Relaxed crystal structures

GaSi3Se (R3m), relaxed in HSE06+D3:
{"group": "R3m", "cell": {"a": 3.786, "c": 51.317}, "sites": [["Se", "3a", 0, 0, 0], ["Ga", "3a", 0, 0, 0.6885], ["Si", "3a", 0, 0, 0.7349], ["Si", "3a", 0, 0, 0.4168], ["Si", "3a", 0, 0, 0.4623], ["Si", "3a", 0, 0, 0.1443], ["Si", "3a", 0, 0, 0.1897], ["Si", "3a", 0, 0, 0.8717], ["Ga", "3a", 0, 0, 0.9183], ["Se", "3a", 0, 0, 0.2735]]}

GaSi3Se (R3m), relaxed in HSE06+D3:
{"group": "R3m", "cell": {"a": 3.82, "c": 50.736}, "sites": [["Se", "3a", 0, 0, 0], ["Si", "3a", 0, 0, 0.6889], ["Ga", "3a", 0, 0, 0.736], ["Si", "3a", 0, 0, 0.4161], ["Si", "3a", 0, 0, 0.462], ["Si", "3a", 0, 0, 0.1439], ["Si", "3a", 0, 0, 0.1899], ["Si", "3a", 0, 0, 0.8717], ["Ga", "3a", 0, 0, 0.9188], ["Se", "3a", 0, 0, 0.2744]]}

B5AsP4 (R3m), relaxed in HSE06+D3:
{"group": "R3m", "cell": {"a": 3.206, "c": 39.241}, "sites": [["B", "3a", 0, 0, 0], ["B", "3a", 0, 0, 0.1969], ["B", "3a", 0, 0, 0.3987], ["B", "3a", 0, 0, 0.5959], ["B", "3a", 0, 0, 0.7978], ["As", "3a", 0, 0, 0.6481], ["P", "3a", 0, 0, 0.0491], ["P", "3a", 0, 0, 0.2465], ["P", "3a", 0, 0, 0.4482], ["P", "3a", 0, 0, 0.8473]]}

WBSe3 (R3m), relaxed in HSEsol:
{"group": "R3m", "cell": {"a": 3.247, "c": 62.391}, "sites": [["Se", "3a", 0, 0, 0], ["W", "3a", 0, 0, 0.36], ["Se", "3a", 0, 0, 0.0533], ["Se", "3a", 0, 0, 0.442], ["W", "3a", 0, 0, 0.802], ["Se", "3a", 0, 0, 0.4953], ["Se", "3a", 0, 0, 0.886], ["B", "3a", 0, 0, 0.5672], ["B", "3a", 0, 0, 0.5941], ["Se", "3a", 0, 0, 0.2752]]}
